Relaxed point defects in Zr3Hf2Ge5 (Cmcm)

Each is one defect in a periodic cell, named by the atoms that it adds and removes. Nearby atoms may have rearranged, and its site needn't be the most stable one. Unless it was free, the lattice is the bulk crystal's, which may come from another functional.

One Hf vacancy (Ge30Hf11Zr18), relaxed in r2SCAN:
59
Lattice="0 -10.0933 0 -9.4935 5.0466 0 0 0 -11.5874" pbc="T T T"
Zr -0.016 -8.702 -10.622
Ge -7.556 -5.954 -10.622
Ge -3.837 -5.962 -10.622
Zr -1.897 -3.651 -10.622
Ge -5.669 -1.283 -10.622
Ge -9.484 -0.925 -10.622
Ge -1.919 -0.93 -10.622
Zr -7.587 1.399 -10.622
Hf -3.782 1.397 -10.622
Ge -7.477 -4.157 -8.772
Ge -3.919 -4.14 -8.778
Hf -5.689 -6.486 -8.669
Zr -1.916 -6.493 -8.701
Ge -0.001 -4.178 -8.681
Zr -7.578 -1.434 -8.678
Hf -3.791 -1.426 -8.677
Ge -5.67 0.863 -8.738
Ge -1.907 0.876 -8.679
Zr -9.491 3.603 -8.701
Ge -0.003 -5.951 -6.756
Ge -7.592 -5.925 -6.774
Ge -3.799 -5.933 -6.774
Zr -9.482 -3.643 -6.757
Hf -5.688 -3.648 -6.771
Zr -1.923 -3.64 -6.759
Ge -5.671 -0.926 -6.76
Ge -1.907 -0.91 -6.755
Zr -7.563 1.43 -6.764
Hf -3.808 1.429 -6.765
Hf -5.687 -6.463 -4.828
Zr -1.923 -6.49 -4.828
Ge -7.573 -4.154 -4.828
Ge -3.815 -4.141 -4.828
Zr -7.573 -1.438 -4.828
Hf -3.798 -1.433 -4.828
Ge -9.491 0.884 -4.828
Ge -5.671 0.909 -4.828
Ge -1.914 0.89 -4.828
Zr -9.482 3.607 -4.828
Ge -0.003 -5.951 -2.9
Ge -7.592 -5.925 -2.882
Ge -3.799 -5.933 -2.882
Zr -9.482 -3.643 -2.899
Hf -5.688 -3.648 -2.885
Zr -1.923 -3.64 -2.897
Ge -5.671 -0.926 -2.897
Ge -1.907 -0.91 -2.901
Zr -7.563 1.43 -2.892
Hf -3.808 1.429 -2.892
Hf -5.689 -6.486 -0.987
Zr -1.916 -6.493 -0.955
Ge -0.001 -4.178 -0.975
Zr -7.578 -1.434 -0.978
Hf -3.791 -1.426 -0.979
Ge -1.907 0.876 -0.977
Zr -9.491 3.603 -0.955
Ge -7.477 -4.157 -0.884
Ge -3.919 -4.14 -0.878
Ge -5.67 0.863 -0.918

One Zr vacancy (Ge30Hf12Zr17), relaxed in r2SCAN:
59
Lattice="0 -10.0933 0 -9.4935 5.0466 0 0 0 -11.5874" pbc="T T T"
Ge -7.583 -5.956 -10.622
Ge -3.804 -5.948 -10.622
Ge -0.014 -5.93 -10.622
Zr -9.481 -3.633 -10.622
Hf -5.71 -3.634 -10.622
Ge -1.913 -1.254 -10.622
Ge -5.67 -0.923 -10.622
Zr -7.554 1.416 -10.622
Hf -3.819 1.417 -10.622
Ge -3.719 -4.119 -8.783
Ge -0.096 -4.141 -8.774
Hf -5.688 -6.47 -8.702
Zr -1.917 -6.466 -8.678
Ge -7.575 -4.153 -8.681
Zr -7.577 -1.428 -8.7
Hf -3.807 -1.411 -8.683
Ge -5.68 0.905 -8.679
Ge -1.919 0.87 -8.74
Zr -9.488 3.634 -8.679
Zr -0.012 -8.65 -6.764
Ge -7.571 -5.938 -6.755
Ge -3.832 -5.917 -6.778
Hf -5.682 -3.628 -6.762
Zr -1.921 -3.625 -6.771
Ge -9.479 -0.855 -6.776
Ge -5.678 -0.905 -6.757
Ge -1.916 -0.896 -6.761
Zr -7.585 1.426 -6.758
Hf -3.793 1.445 -6.765
Hf -5.681 -6.468 -4.828
Zr -1.92 -6.45 -4.828
Ge -7.579 -4.14 -4.828
Ge -3.821 -4.123 -4.828
Ge -0.002 -4.143 -4.828
Zr -7.584 -1.426 -4.828
Hf -3.802 -1.414 -4.828
Zr 0 -1.417 -4.828
Ge -5.674 0.918 -4.828
Ge -1.917 0.914 -4.828
Zr -0.012 -8.65 -2.892
Ge -7.571 -5.938 -2.901
Ge -3.832 -5.917 -2.878
Hf -5.682 -3.628 -2.894
Zr -1.921 -3.625 -2.885
Ge -9.479 -0.855 -2.88
Ge -5.678 -0.905 -2.899
Ge -1.916 -0.896 -2.895
Zr -7.585 1.426 -2.899
Hf -3.793 1.445 -2.891
Hf -5.688 -6.47 -0.954
Zr -1.917 -6.466 -0.978
Ge -7.575 -4.153 -0.975
Zr -7.577 -1.428 -0.957
Hf -3.807 -1.411 -0.974
Ge -5.68 0.905 -0.977
Zr -9.488 3.634 -0.977
Ge -3.719 -4.119 -0.873
Ge -0.096 -4.141 -0.882
Ge -1.919 0.87 -0.917

One Ge vacancy (Ge29Hf12Zr18), relaxed in r2SCAN:
59
Lattice="0 -10.0933 0 -9.4935 5.0466 0 0 0 -11.5874" pbc="T T T"
Ge -7.565 -5.916 -10.622
Ge -3.828 -5.933 -10.622
Zr -9.487 -3.619 -10.622
Hf -5.688 -3.559 -10.622
Zr -1.923 -3.615 -10.622
Ge -9.421 -0.881 -10.622
Ge -1.983 -0.884 -10.622
Zr -7.602 1.473 -10.622
Hf -3.78 1.46 -10.622
Ge -5.674 0.766 -8.823
Hf -5.69 -6.514 -8.686
Zr -1.905 -6.467 -8.705
Ge -7.567 -4.159 -8.69
Ge -3.829 -4.151 -8.69
Ge -0.004 -4.149 -8.685
Zr -7.54 -1.428 -8.698
Hf -3.848 -1.425 -8.715
Zr -0.012 -1.415 -8.706
Ge -1.909 0.903 -8.683
Zr -0.001 -8.664 -6.755
Ge -7.582 -5.938 -6.762
Ge -3.814 -5.948 -6.763
Hf -5.691 -3.607 -6.759
Zr -1.919 -3.612 -6.756
Ge -9.469 -0.899 -6.776
Ge -5.674 -0.889 -6.773
Ge -1.945 -0.904 -6.782
Zr -7.551 1.435 -6.779
Hf -3.826 1.432 -6.78
Hf -5.691 -6.48 -4.828
Zr -1.906 -6.475 -4.828
Ge -7.576 -4.151 -4.828
Ge -3.819 -4.14 -4.828
Zr -7.564 -1.425 -4.828
Hf -3.813 -1.421 -4.828
Zr -0.016 -1.422 -4.828
Ge -9.476 0.889 -4.828
Ge -5.675 0.9 -4.828
Ge -1.934 0.892 -4.828
Zr -0.001 -8.664 -2.901
Ge -7.582 -5.938 -2.894
Ge -3.814 -5.948 -2.893
Hf -5.691 -3.607 -2.897
Zr -1.919 -3.612 -2.9
Ge -9.469 -0.899 -2.88
Ge -5.674 -0.889 -2.883
Ge -1.945 -0.904 -2.874
Zr -7.551 1.435 -2.877
Hf -3.826 1.432 -2.876
Hf -5.69 -6.514 -0.97
Zr -1.905 -6.467 -0.951
Ge -7.567 -4.159 -0.966
Ge -3.829 -4.151 -0.966
Ge -0.004 -4.149 -0.972
Zr -7.54 -1.428 -0.958
Zr -0.012 -1.415 -0.95
Ge -1.909 0.903 -0.973
Hf -3.848 -1.425 -0.941
Ge -5.674 0.766 -0.833
